Relaxed structures: In0.5Ga0.5As0.5625Sb0.4375/In0.0625Al0.875Ga0.0625As on InP(001)

Each layer is strained to the substrate's lattice, and an alloy is one quasirandom cell.

Bulk In0.5Ga0.5As0.5625Sb0.4375, strained in its (001) plane (9 As, 8 Ga, 8 In and 7 Sb atoms), relaxed in r2SCAN+rVV10:
32
Lattice="8.3226 0 0 0 8.3226 0 0 0 12.4616" pbc="T T T"
In 4.167 4.195 0.588
In 8.289 4.076 0.7
Ga 4.131 8.307 0.708
In 0.042 0.023 0.847
As 6.098 0.027 2.163
As 6.19 4.099 2.246
As 2.238 8.273 2.287
Sb 2.108 4.246 2.43
In 6.196 6.258 3.722
In 6.101 2.024 3.856
Ga 2.15 6.417 3.858
In 2.21 1.951 3.973
Sb 0.071 6.433 5.401
Sb 8.285 1.951 5.554
Sb 4.111 6.268 5.551
As 4.188 2.008 5.659
Ga 4.122 4.058 6.971
In 0.041 4.242 7.045
Ga 4.159 0.052 7.15
Ga 0.009 8.297 7.242
As 6.212 8.275 8.535
As 2.115 0.024 8.615
Sb 6.116 4.245 8.617
Sb 2.208 4.123 8.726
Ga 2.207 6.369 10.089
Ga 6.087 6.398 10.078
Ga 2.118 1.94 10.195
In 6.234 1.97 10.196
Sb 8.3 6.274 11.484
As 0.116 1.994 11.611
As 4.156 6.406 11.596
As 4.068 1.937 11.693

A superlattice of the two layers (21 Al, 37 As, 12 Ga, 15 In and 11 Sb atoms), relaxed in r2SCAN:
96
Lattice="8.3226 0 0 0 8.3226 0 0 0 35.1807" pbc="T T T"
In 8.267 4.141 0.747
In 4.191 4.165 0.703
Ga 4.15 8.309 0.715
In 0.02 0.002 0.809
As 6.107 0.016 2.178
As 6.21 4.116 2.331
As 2.222 8.282 2.257
Sb 2.087 4.232 2.466
In 6.191 6.28 3.769
Ga 2.148 6.429 3.843
In 6.121 2.009 3.876
In 2.19 1.928 3.98
Sb 0.084 6.443 5.409
Sb 8.288 1.947 5.581
As 4.183 2.002 5.646
Sb 4.089 6.275 5.556
Ga 4.115 4.054 6.957
In 0.046 4.249 7.045
Ga 4.153 0.055 7.143
Ga 0.012 8.293 7.253
As 6.207 8.274 8.519
As 2.118 0.025 8.605
Sb 6.11 4.247 8.602
Sb 2.213 4.123 8.722
Ga 2.211 6.375 10.073
Ga 6.083 6.403 10.06
Ga 2.121 1.935 10.177
In 6.226 1.966 10.175
Sb 8.3 6.281 11.453
As 0.114 1.986 11.573
As 4.155 6.421 11.576
As 4.065 1.922 11.676
In 4.171 4.197 12.985
In 8.292 4.071 13.102
Ga 4.124 8.304 13.175
In 0.043 0.027 13.277
As 6.113 0.032 14.607
As 6.191 4.098 14.622
Sb 2.115 4.247 14.808
As 2.215 8.26 14.75
In 6.229 6.232 16.111
In 6.114 2.059 16.26
Ga 2.121 6.37 16.289
In 2.214 1.983 16.376
Sb 0.05 6.289 17.861
Sb 4.137 6.263 17.905
As 4.199 2.054 18.049
Sb 8.293 2.056 17.957
Al 4.157 4.091 19.39
Al 4.181 0.064 19.46
Al 0.013 4.193 19.455
Al 8.307 8.309 19.53
As 2.099 0.01 20.834
As 2.112 4.148 20.785
As 6.217 4.171 20.774
As 6.226 -0.001 20.868
Al 2.099 2.099 22.179
Al 6.229 2.113 22.17
Ga 2.122 6.222 22.16
Al 6.21 6.217 22.173
As 0 2.184 23.471
As 0.004 6.142 23.456
As 4.165 2.087 23.559
As 4.165 6.239 23.577
Al 4.161 0.005 24.928
Al 0.004 4.166 24.913
Al 4.159 4.159 24.927
In 0 8.319 24.912
As 2.079 4.162 26.28
As 6.245 4.164 26.277
As 2.175 0.001 26.374
As 6.147 -0.001 26.374
Al 2.093 2.105 27.668
Al 6.228 2.104 27.668
Al 2.094 6.218 27.669
Al 6.227 6.219 27.668
As 0 2.094 29.003
As 4.159 2.106 29.032
As 4.161 6.215 29.031
As 8.321 6.228 29.004
Al -0.001 8.322 30.333
Al 4.157 8.319 30.343
Al 4.163 4.162 30.402
Al 8.317 4.161 30.389
As 6.243 0.002 31.674
As 2.085 4.158 31.742
As 2.074 8.322 31.685
As 6.234 4.156 31.758
Al 6.229 2.043 33.073
Al 2.086 2.058 33.069
Ga 2.079 6.259 33.074
Al 6.238 6.276 33.056
As 4.151 1.977 34.429
As 0 2.053 34.371
As 4.169 6.337 34.416
As 8.308 6.254 34.392
